Relaxed structures: P63mc CdS(10-10) on P-3m1 CaMg2N2(0001)

3 cells of CdS(10-10) on 8 of CaMg2N2(0001), with [0001] along [11-20]; the film is strained by +4.2% and −1.9% in the plane and −1.0% along its normal. The learned potential PET-MAD placed the film on the substrate, for up to three pairs of terminations. DFT then relaxed up to 6 Å on each side of the interface, with the rest of the substrate held and the rest of the film rigid, and the same atoms of each slab alone.

The interface (24 Ca, 36 Cd, 48 Mg, 48 N and 36 S atoms), relaxed in r2SCAN+rVV10:
192
Lattice="7.0463 0 0 0 12.2045 0 0 0 51.2" pbc="T T F"
Mg 1.762 1.019 6.696
Mg 5.285 1.019 6.696
Mg 0 4.07 6.696
Mg 3.523 4.07 6.696
Mg 1.762 7.121 6.696
Mg 5.285 7.121 6.696
Mg 0 10.172 6.696
Mg 3.523 10.172 6.696
N 0.001 2.035 7.287
N 3.524 2.035 7.287
N 1.762 5.086 7.287
N 5.285 5.086 7.287
N 0.001 8.137 7.287
N 3.524 8.137 7.287
N 1.762 11.188 7.287
N 5.285 11.188 7.287
Ca 0.007 0.004 8.889
Ca 3.53 0.004 8.889
Ca 1.768 3.055 8.889
Ca 5.291 3.055 8.889
Ca 0.007 6.106 8.889
Ca 3.53 6.106 8.889
Ca 1.768 9.157 8.889
Ca 5.291 9.157 8.889
N 1.763 1.017 10.515
N 5.286 1.017 10.515
N 0.001 4.068 10.515
N 3.524 4.068 10.515
N 1.763 7.119 10.515
N 5.286 7.119 10.515
N 0.001 10.17 10.515
N 3.524 10.17 10.515
Mg 0.001 2.034 11.06
Mg 3.524 2.034 11.06
Mg 1.762 5.085 11.06
Mg 5.285 5.085 11.06
Mg 0.001 8.136 11.06
Mg 3.524 8.136 11.06
Mg 1.762 11.188 11.06
Mg 5.285 11.188 11.06
Mg 1.762 1.017 12.749
Mg 5.285 1.017 12.749
Mg 0 4.068 12.749
Mg 3.523 4.068 12.749
Mg 1.762 7.119 12.749
Mg 5.285 7.119 12.749
Mg 0 10.171 12.749
Mg 3.523 10.171 12.749
N 0 2.034 13.307
N 3.523 2.034 13.307
N 1.762 5.085 13.307
N 5.285 5.085 13.307
N 0 8.136 13.307
N 3.523 8.136 13.307
N 1.762 11.188 13.307
N 5.285 11.188 13.307
Ca 0 0 14.924
Ca 3.523 0 14.924
Ca 1.762 3.051 14.924
Ca 5.285 3.051 14.924
Ca 0 6.102 14.924
Ca 3.523 6.102 14.924
Ca 1.762 9.153 14.924
Ca 5.285 9.153 14.924
N 1.762 1.017 16.541
N 5.285 1.017 16.541
N 0 4.068 16.541
N 3.523 4.068 16.541
N 1.762 7.119 16.541
N 5.285 7.119 16.541
N 0 10.171 16.541
N 3.523 10.171 16.541
Mg 0 2.034 17.099
Mg 3.523 2.034 17.099
Mg 1.762 5.085 17.099
Mg 5.285 5.085 17.099
Mg 0 8.136 17.099
Mg 3.523 8.136 17.099
Mg 1.762 11.188 17.099
Mg 5.285 11.188 17.099
Mg 1.766 1.014 18.787
Mg 5.273 1.03 18.787
Mg 0.01 4.071 18.795
Mg 3.517 4.069 18.793
Mg 1.77 7.121 18.807
Mg 5.286 7.115 18.802
Mg 0.006 10.167 18.801
Mg 3.523 10.171 18.799
N 0.011 2.025 19.327
N 5.285 5.087 19.326
N 5.274 11.195 19.347
N 3.509 2.025 19.35
N 1.768 5.092 19.357
N 0.014 8.14 19.356
N 3.518 8.15 19.372
N 1.774 11.19 19.386
Ca 5.299 3.09 20.93
Ca 5.345 9.111 20.944
Ca 6.962 12.194 20.903
Ca 3.569 0.024 20.998
Ca 1.759 3.059 20.97
Ca 3.59 6.063 20.989
Ca 7.026 6.077 20.986
Ca 1.726 9.204 21.006
N 0.011 10.179 22.337
N 5.287 0.979 22.366
N 0.009 4.081 22.386
N 5.269 7.171 22.375
N 3.596 4.069 22.482
N 3.442 10.211 22.931
N 1.769 1.163 23.017
N 1.765 7.047 22.999
Mg 3.713 2.091 23.194
Mg 6.874 2.114 23.18
Mg 1.787 4.886 23.163
Mg 5.364 5.148 23.242
Mg 3.589 8.074 23.238
Mg 5.419 11.213 23.225
Mg 6.935 8.165 23.288
Mg 1.564 11.262 23.263
Cd 3.445 10.366 25.213
Cd 1.728 1.956 25.299
Cd 1.761 6.603 25.325
S 6.257 6.291 25.482
S 6.15 10.426 25.54
S 6.239 2.344 25.581
S 2.665 4.283 26.352
S 2.903 0.194 26.662
S 2.921 8.348 26.68
Cd 5.495 0.319 26.814
Cd 5.214 4.343 26.755
Cd 5.505 8.282 26.792
Cd 1.911 4.314 28.85
Cd 1.925 0.238 29.004
S 6.356 4.311 29.015
Cd 1.921 8.395 29.025
S 6.431 0.238 29.122
S 6.427 8.374 29.097
S 2.835 2.281 30.201
Cd 5.412 2.27 30.195
S 2.835 6.35 30.201
Cd 5.412 6.338 30.195
S 2.835 10.418 30.201
Cd 5.412 10.406 30.195
Cd 1.889 2.273 32.562
S 6.361 2.279 32.556
Cd 1.889 6.341 32.562
S 6.361 6.347 32.556
Cd 1.889 10.409 32.562
S 6.361 10.415 32.556
S 2.835 0.247 33.759
Cd 5.412 0.236 33.753
S 2.835 4.316 33.759
Cd 5.412 4.304 33.753
S 2.835 8.384 33.759
Cd 5.412 8.372 33.753
Cd 1.889 0.239 36.121
S 6.361 0.244 36.115
Cd 1.889 4.307 36.121
S 6.361 4.313 36.115
Cd 1.889 8.375 36.121
S 6.361 8.381 36.115
S 2.835 2.281 37.318
Cd 5.412 2.27 37.312
S 2.835 6.35 37.318
Cd 5.412 6.338 37.312
S 2.835 10.418 37.318
Cd 5.412 10.406 37.312
Cd 1.889 2.273 39.679
S 6.361 2.279 39.673
Cd 1.889 6.341 39.679
S 6.361 6.347 39.673
Cd 1.889 10.409 39.679
S 6.361 10.415 39.673
Cd 5.36 0.243 40.803
Cd 5.36 4.311 40.803
Cd 5.36 8.379 40.803
S 2.799 0.241 40.897
S 2.799 4.309 40.897
S 2.799 8.377 40.897
S 6.26 0.245 43.212
S 6.26 4.313 43.212
S 6.26 8.381 43.212
Cd 1.842 0.243 43.319
Cd 1.842 4.311 43.319
Cd 1.842 8.379 43.319
Cd 4.917 2.278 43.813
Cd 4.917 6.346 43.813
Cd 4.917 10.414 43.813
S 2.622 2.277 44.549
S 2.622 6.345 44.549
S 2.622 10.413 44.549

The strained slab of P63mc CdS(10-10) alone (36 Cd and 36 S atoms), relaxed in r2SCAN+rVV10:
72
Lattice="7.0463 0 0 0 12.2045 0 0 0 33.6" pbc="T T F"
S 6.205 2.3 7.19
S 6.204 6.368 7.19
S 6.204 10.436 7.19
Cd 1.454 2.301 7.925
Cd 1.453 6.367 7.925
Cd 1.454 10.437 7.925
Cd 5.422 0.265 8.414
Cd 5.419 4.333 8.413
Cd 5.42 8.401 8.416
S 2.792 0.267 8.524
S 2.792 4.336 8.525
S 2.793 8.404 8.524
S 6.374 0.26 10.841
S 6.373 4.328 10.84
S 6.375 8.397 10.841
Cd 1.889 0.266 10.93
Cd 1.888 4.335 10.933
Cd 1.891 8.405 10.93
S 2.888 2.302 12.061
Cd 5.465 2.291 12.055
S 2.888 6.37 12.061
Cd 5.465 6.359 12.055
S 2.888 10.439 12.061
Cd 5.465 10.427 12.055
Cd 1.941 2.294 14.423
S 6.413 2.299 14.417
Cd 1.941 6.362 14.423
S 6.413 6.367 14.417
Cd 1.941 10.43 14.423
S 6.413 10.436 14.417
S 2.888 0.268 15.62
Cd 5.465 0.257 15.614
S 2.888 4.336 15.62
Cd 5.465 4.325 15.614
S 2.888 8.405 15.62
Cd 5.465 8.393 15.614
Cd 1.941 0.26 17.981
S 6.413 0.265 17.976
Cd 1.941 4.328 17.981
S 6.413 4.333 17.976
Cd 1.941 8.396 17.981
S 6.413 8.402 17.976
S 2.888 2.302 19.178
Cd 5.465 2.291 19.172
S 2.888 6.37 19.178
Cd 5.465 6.359 19.172
S 2.888 10.439 19.178
Cd 5.465 10.427 19.172
Cd 1.941 2.294 21.54
S 6.413 2.299 21.534
Cd 1.941 6.362 21.54
S 6.413 6.367 21.534
Cd 1.941 10.43 21.54
S 6.413 10.436 21.534
Cd 5.412 0.264 22.663
Cd 5.412 4.332 22.663
Cd 5.412 8.4 22.663
S 2.852 0.262 22.758
S 2.852 4.33 22.758
S 2.852 8.398 22.758
S 6.313 0.266 25.073
S 6.313 4.334 25.073
S 6.313 8.402 25.073
Cd 1.894 0.264 25.18
Cd 1.894 4.332 25.18
Cd 1.894 8.4 25.18
Cd 4.97 2.299 25.674
Cd 4.97 6.367 25.674
Cd 4.97 10.435 25.674
S 2.675 2.298 26.41
S 2.675 6.366 26.41
S 2.675 10.434 26.41
